Relaxed surfaces of In2O3 (Ia-3)

Miller indices refer to the conventional cell with roughly a = 10.2 Å. A slab's termination, or an adsorbate's site, needn't be the most stable one. Unless it was free, the lattice is the bulk crystal's, which may come from another functional.

A (332) slab (80 In and 120 O atoms), relaxed in r2SCAN with the first 79 atoms held:
200
Lattice="14.3653 0 0 0 16.8449 0 0 0 25.8097" pbc="T T F"
O 3.913 2.701 10.816
In 10.53 6.787 10.912
In 8.735 3.932 11.012
O 1.956 7.743 11.157
In 5.387 4.14 11.38
In 12.57 4.14 11.38
O 12.408 16.21 11.406
O 5.547 16.71 11.414
In 2.039 3.724 11.453
O 8.817 8.066 11.537
O 14.308 13.195 11.501
O 9.082 16.259 11.493
In 7.426 0.87 11.554
O 0.264 4.907 11.562
O 5.491 7.968 11.555
O 11.038 13.608 11.694
In 3.591 0.766 11.774
In 10.774 0.766 11.774
O 3.534 5.317 11.758
O 3.649 13.059 11.791
O 10.51 4.769 11.855
In 14.122 0.662 11.995
O 7.24 5.181 12.047
O 12.731 10.31 12.011
O 1.692 10.408 11.994
O 6.919 13.47 11.986
O 1.636 1.667 12.135
O 12.466 2.117 12.056
O 9.14 2.166 12.143
In 5.143 14.652 12.095
In 1.796 14.236 12.169
In 8.978 14.236 12.169
O 5.227 10.633 12.392
In 12.813 14.444 12.536
In 11.018 11.589 12.637
O 3.27 15.675 12.732
O 14.044 7.384 12.794
In 0 11.485 12.857
In 7.183 11.485 12.857
O 0.322 15.587 12.92
O 11.096 7.295 12.982
In 3.348 11.381 13.078
In 1.552 8.526 13.178
O 9.138 12.337 13.323
In 5.387 8.734 13.546
In 12.57 8.734 13.546
O 5.225 3.959 13.572
O 12.73 4.459 13.579
In 9.222 8.318 13.619
O 7.125 0.945 13.667
O 1.9 4.009 13.659
In 0.244 5.464 13.72
O 7.447 9.501 13.728
O 12.674 12.562 13.72
O 1.634 12.66 13.703
O 3.855 1.357 13.859
In 3.591 5.36 13.94
In 10.774 5.36 13.94
O 10.716 9.911 13.924
O 10.832 0.808 13.956
O 3.327 9.363 14.021
O 14.101 1.219 14.152
In 6.939 5.256 14.16
O 5.283 6.711 14.221
O 0.058 9.775 14.213
O 5.549 14.904 14.177
O 8.874 15.002 14.16
In 1.796 1.985 14.334
In 8.978 1.985 14.334
In 12.326 2.401 14.261
O 8.818 6.261 14.301
O 1.957 6.76 14.308
O 12.41 15.228 14.557
In 5.631 2.193 14.702
In 3.835 16.183 14.802
O 10.452 3.424 14.898
O 6.861 11.978 14.96
In 0 16.079 15.023
In 7.183 16.079 15.023
O 0.022 3.953 7.157
O 3.566 3.712 7.388
O 6.987 4.221 7.545
O 10.978 4.472 7.502
O 1.685 0.937 7.667
O 12.602 1.099 7.669
In 8.992 4.817 7.937
In 1.763 4.899 7.994
In 5.013 5.016 7.98
O 5.281 1.332 8.138
In 0.022 2.146 8.293
In 12.945 5.106 8.255
In 11.146 2.384 8.411
O 3.365 6.236 8.43
In 3.262 2.03 8.639
In 7.076 2.255 8.552
O 0.286 6.254 8.638
O 14.096 14.915 8.573
O 11.001 14.904 8.711
O 9.096 2.937 8.91
In 1.445 16.154 8.96
In 12.574 16.324 9.123
O 7.525 0.182 9.226
O 1.819 11.683 9.194
O 12.718 11.986 9.155
O 7.222 8.661 9.336
O 5.262 11.727 9.272
In 5.365 16.431 9.281
O 1.614 3.277 9.403
O 12.718 3.324 9.434
In 0.192 13.046 9.391
In 9.296 15.914 9.37
O 10.681 0.697 9.618
O 3.771 9.093 9.622
In 10.933 13.046 9.633
O 3.32 0.097 9.734
O 10.82 8.577 9.675
In 3.548 12.84 9.666
O 5.285 14.41 9.728
O 5.649 5.661 9.846
O 8.87 5.789 9.763
O 14.179 8.996 9.784
O 8.734 13.831 9.825
O 14.353 0.565 9.885
In 12.37 10.006 9.935
In 6.87 12.885 9.908
O 2.053 14.345 9.923
In 1.798 9.687 9.992
In 8.985 9.602 10.068
O 12.372 6.043 10.205
In 5.621 9.83 10.253
In 3.792 7.043 10.38
O 10.418 11.161 10.493
O 6.887 2.756 10.615
In 7.167 6.95 10.647
In 14.361 6.956 10.608
O 7.52 11.003 10.778
O 7.512 3.367 15.055
In 10.544 15.974 15.181
O 3.927 11.81 15.26
In 8.747 13.077 15.353
O 1.961 0.064 15.483
O 0.004 5.498 15.816
O 12.302 8.554 15.779
In 7.492 10.062 15.822
In 12.609 13.246 15.814
In 5.378 13.306 15.794
O 5.508 0.33 15.9
O 8.794 0.415 15.855
O 5.639 9.121 15.898
In 2.02 12.821 15.914
O 0.228 14.029 15.888
O 11.024 5.981 15.993
O 9.08 8.542 16.009
O 3.562 14.477 16.035
O 3.696 5.381 16.09
In 3.454 9.866 16.09
In 10.809 10.051 16.054
O 10.525 13.894 16.184
O 1.628 2.717 16.309
O 12.728 2.766 16.3
In 14.15 9.81 16.322
O 7.319 14.385 16.336
In 8.986 6.488 16.442
In 5.081 7.006 16.351
O 9.121 11.247 16.429
O 6.855 5.903 16.474
O 1.617 10.79 16.462
O 12.526 11.221 16.47
In 1.79 6.595 16.601
O 5.318 3.087 16.758
In 12.902 6.712 16.763
O 3.379 8.005 17.009
In 11.048 3.984 17.086
O 14.015 16.578 17.088
In 7.303 3.749 17.156
O 0.224 7.954 17.175
O 11.074 16.567 17.243
In 3.247 3.694 17.3
In 0.007 3.895 17.394
In 1.542 0.935 17.632
O 9.076 4.731 17.58
In 12.602 1.207 17.724
In 9.215 0.799 17.898
In 5.341 1.154 17.884
O 1.751 4.987 18.019
O 12.654 5.05 18.024
O 1.957 13.321 18.022
O 5.346 13.414 18.005
In 0.346 14.7 17.974
O 12.688 13.97 18.073
In 10.786 14.707 18.115
O 7.392 1.836 18.156
O 10.729 2.186 18.235
In 3.582 14.697 18.196
O 3.418 1.837 18.289
In 6.884 14.811 18.326
O 14.319 2.084 18.545
O 1.954 15.972 18.615
O 8.88 15.496 18.693
O 5.302 16.078 18.71

A (110) slab (32 In and 48 O atoms), relaxed in r2SCAN with the first 33 atoms held:
80
Lattice="8.7969 0 0 -2.9323 8.2938 0 0 0 27.4751" pbc="T T F"
In 4.199 2.829 11.005
In -1.665 6.976 11.005
O 6.293 3.237 11.109
In 7.132 1.177 11.249
O 1.978 2.898 11.165
O -0.429 5.157 11.167
O 1.978 6.188 12.537
O -0.69 8.175 12.479
In 4.199 6.361 12.557
O -0.429 2.227 12.743
In 4.398 0 12.801
In -1.466 4.147 12.801
O 6.293 6.067 12.859
In 1.665 1.933 13.045
O 6.555 0.119 13.122
O 3.886 2.106 13.065
O 6.293 3.137 14.435
O 3.886 5.396 14.436
In -1.267 7.116 14.353
O -0.429 5.057 14.493
In 7.53 1.318 14.596
In 1.665 5.465 14.596
O 1.978 3.355 14.7
O 0.86 0.759 14.758
In 4.199 3.251 14.84
O 0.86 7.536 14.756
In 7.132 4.288 16.148
O -2.242 6.439 16.128
O 3.792 8.293 16.07
O 3.622 1.735 16.334
In 1.466 2.073 16.392
O -0.69 2.412 16.45
In 4.398 6.22 16.392
O 0.896 1.295 7.264
O 0.317 7.012 7.252
O 5.426 1.052 7.362
O 3.665 4.833 7.415
In 4.798 3.082 7.463
O 6.838 3.38 7.524
In 1.694 5.517 7.549
In 7.552 1.297 7.551
O 5.001 7.522 7.579
In -1.685 7.495 7.713
In 4.215 0.151 8.879
O 0.865 4.15 8.859
O 3.6 2.32 8.981
O 6.558 5.866 9.145
In 4.428 6.233 9.132
In 1.468 2.078 9.177
O 2.288 6.594 9.283
In -1.251 4.02 9.439
O 2.132 0.005 9.538
O -0.658 1.899 9.554
O 4.999 0.754 10.824
O 3.887 4.948 10.85
In 1.674 5.034 10.785
O 5.015 7.531 10.841
In 1.678 8.152 16.609
O 5.001 4.14 16.748
O 2.241 5.998 16.703
In 7.546 0.934 17.964
O 2.124 3.398 18.047
O -0.837 4.929 17.982
O 0.961 0.782 18.058
In -1.669 6.972 18.213
O 5.442 1.045 18.346
In 4.19 2.819 18.27
O 4.893 7.088 18.284
O 0.45 7.331 18.305
In 1.29 5.318 18.549
O 7.88 2.055 19.735
In 1.215 2.274 19.691
O 5.146 3.98 19.745
In 4.41 0.002 19.859
In 7.325 4.124 19.874
In 4.613 5.974 20.008
O 3.189 1.624 20.064
O 2.605 6.557 20.083
O -2.107 6.194 20.237
O 0.633 4.245 20.284

A (210) slab (80 In and 120 O atoms), relaxed in r2SCAN:
200
Lattice="10.1578 0 0 0 22.7136 0 0 0 26.8409" pbc="T T F"
O 8.839 1.385 7.321
O 6.397 12.742 7.321
O 3.624 7.004 7.401
O 1.455 18.361 7.401
In 4.712 5.404 7.987
In 0.367 16.76 7.987
O 6.12 9.437 8.206
In 7.422 11.165 8.159
O 9.117 20.794 8.206
In 7.815 22.522 8.159
O 6.144 3.868 8.356
O 9.093 15.224 8.356
O 3.413 3.859 8.485
O 1.666 15.216 8.485
O 8.852 9.667 8.573
O 6.385 21.024 8.573
In 9.756 2.069 8.949
In 2.51 7.642 8.935
In 5.48 13.425 8.949
In 2.568 18.999 8.935
In 4.758 2.33 9.042
In 7.551 8.05 9.003
In 0.32 13.687 9.042
In 7.686 19.407 9.003
O 6.045 6.46 9.247
O 9.191 17.817 9.247
O 3.596 0.549 9.305
O 1.483 11.906 9.305
O 6.341 0.989 9.427
O 8.896 12.346 9.427
O 1.53 5.963 9.541
O 3.549 17.32 9.541
O 8.769 6.432 9.6
O 6.468 17.789 9.6
In 7.459 4.787 9.72
In 7.778 16.144 9.72
O 9.036 0.317 9.943
O 6.201 11.674 9.943
In 5.146 9.858 10
In 10.157 10.539 10.015
In 10.091 21.215 10
In 5.08 21.896 10.015
O 1.122 8.69 10.146
O 3.957 20.047 10.146
O 1.148 2.517 10.212
O 3.931 13.873 10.212
In 2.472 4.305 10.331
In 2.607 15.662 10.331
O 8.581 3.109 10.434
O 6.655 14.466 10.434
O 3.849 8.216 10.536
O 1.23 19.573 10.536
O 6.628 8.613 10.876
O 8.609 19.97 10.876
O 3.902 2.786 11.03
In 0.238 6.716 10.998
O 1.177 14.143 11.03
In 4.841 18.073 10.998
In 2.576 1.072 11.111
In 2.503 12.429 11.111
In 7.54 1.156 11.184
In 7.696 12.513 11.184
In 5.386 6.844 11.278
In 9.851 18.201 11.278
O 3.925 10.815 11.417
O 1.154 22.172 11.417
O 6.593 5 11.642
O 8.644 16.357 11.642
O 3.857 5.471 11.743
O 8.641 10.625 11.711
O 1.222 16.828 11.743
O 6.596 21.982 11.711
O 1.103 4.823 11.978
In 2.494 9.21 11.967
O 1.189 10.907 11.97
O 3.976 16.179 11.978
In 2.585 20.567 11.967
O 3.89 22.263 11.97
In 10.138 3.059 12.091
In 5.099 14.415 12.091
In 5.027 3.756 12.536
O 8.968 7.158 12.509
In 0.052 15.113 12.536
O 6.269 18.515 12.509
O 6.151 1.931 12.623
In 7.676 8.946 12.633
O 9.086 13.288 12.623
In 7.561 20.303 12.633
O 1.547 7.503 12.73
O 3.532 18.859 12.73
O 8.948 1.368 12.829
O 6.288 12.725 12.829
O 1.58 1.793 12.962
O 3.499 13.15 12.962
O 6.235 7.321 13.236
O 9.001 18.678 13.236
In 0.36 0 13.42
In 5.375 0 13.42
In 2.539 5.678 13.42
In 7.618 5.678 13.42
In 4.719 11.357 13.42
In 9.861 11.357 13.42
In 2.539 17.035 13.42
In 7.618 17.035 13.42
O 9.001 4.036 13.605
O 6.235 15.392 13.605
O 3.499 9.564 13.879
O 1.58 20.92 13.879
O 6.288 9.989 14.012
O 8.948 21.346 14.012
O 3.532 3.854 14.111
O 1.547 15.211 14.111
In 7.561 2.411 14.207
O 9.086 9.426 14.218
In 7.676 13.768 14.207
O 6.151 20.783 14.218
O 6.269 4.198 14.332
In 0.052 7.601 14.305
O 8.968 15.555 14.332
In 5.027 18.958 14.305
In 5.099 8.298 14.75
In 10.138 19.655 14.75
O 3.89 0.45 14.871
In 2.585 2.146 14.874
O 3.976 6.534 14.863
O 1.189 11.807 14.871
In 2.494 13.503 14.874
O 1.103 17.891 14.863
O 6.596 0.732 15.13
O 1.222 5.886 15.098
O 8.641 12.089 15.13
O 3.857 17.242 15.098
O 8.644 6.357 15.199
O 6.593 17.714 15.199
O 1.154 0.542 15.424
O 3.925 11.898 15.424
In 9.851 4.513 15.563
In 5.386 15.87 15.563
In 7.696 10.201 15.657
In 2.503 10.284 15.73
In 2.576 21.641 15.73
In 7.54 21.558 15.657
In 4.841 4.64 15.843
O 1.177 8.571 15.81
In 0.238 15.997 15.843
O 3.902 19.928 15.81
O 8.609 2.744 15.965
O 6.628 14.101 15.965
O 1.23 3.141 16.305
O 3.849 14.498 16.305
O 6.655 8.247 16.407
O 8.581 19.604 16.407
In 2.607 7.051 16.51
In 2.472 18.408 16.51
O 3.931 8.84 16.629
O 1.148 20.197 16.629
O 3.957 2.667 16.695
O 1.122 14.024 16.695
In 5.08 0.817 16.826
In 10.091 1.499 16.841
In 10.157 12.174 16.826
In 5.146 12.855 16.841
O 6.201 11.04 16.898
O 9.036 22.397 16.898
In 7.778 6.57 17.121
In 7.459 17.926 17.121
O 6.468 4.925 17.241
O 8.769 16.281 17.241
O 3.549 5.394 17.3
O 1.53 16.75 17.3
O 8.896 10.367 17.414
O 6.341 21.724 17.414
O 1.483 10.807 17.536
O 3.596 22.164 17.536
O 9.191 4.897 17.594
O 6.045 16.254 17.594
In 7.686 3.307 17.838
In 0.32 9.026 17.799
In 7.551 14.664 17.838
In 4.758 20.383 17.799
In 2.568 3.714 17.906
In 5.48 9.288 17.891
In 2.51 15.071 17.906
In 9.756 20.645 17.891
O 6.385 1.689 18.268
O 8.852 13.046 18.268
O 1.666 7.498 18.356
O 3.413 18.855 18.356
O 9.093 7.489 18.485
O 6.144 18.846 18.485
O 9.117 1.92 18.635
O 6.12 13.277 18.635
In 7.815 0.192 18.682
In 7.422 11.549 18.682
In 0.367 5.953 18.854
In 4.712 17.31 18.854
O 1.455 4.353 19.44
O 3.624 15.71 19.44
O 6.397 9.972 19.52
O 8.839 21.329 19.52
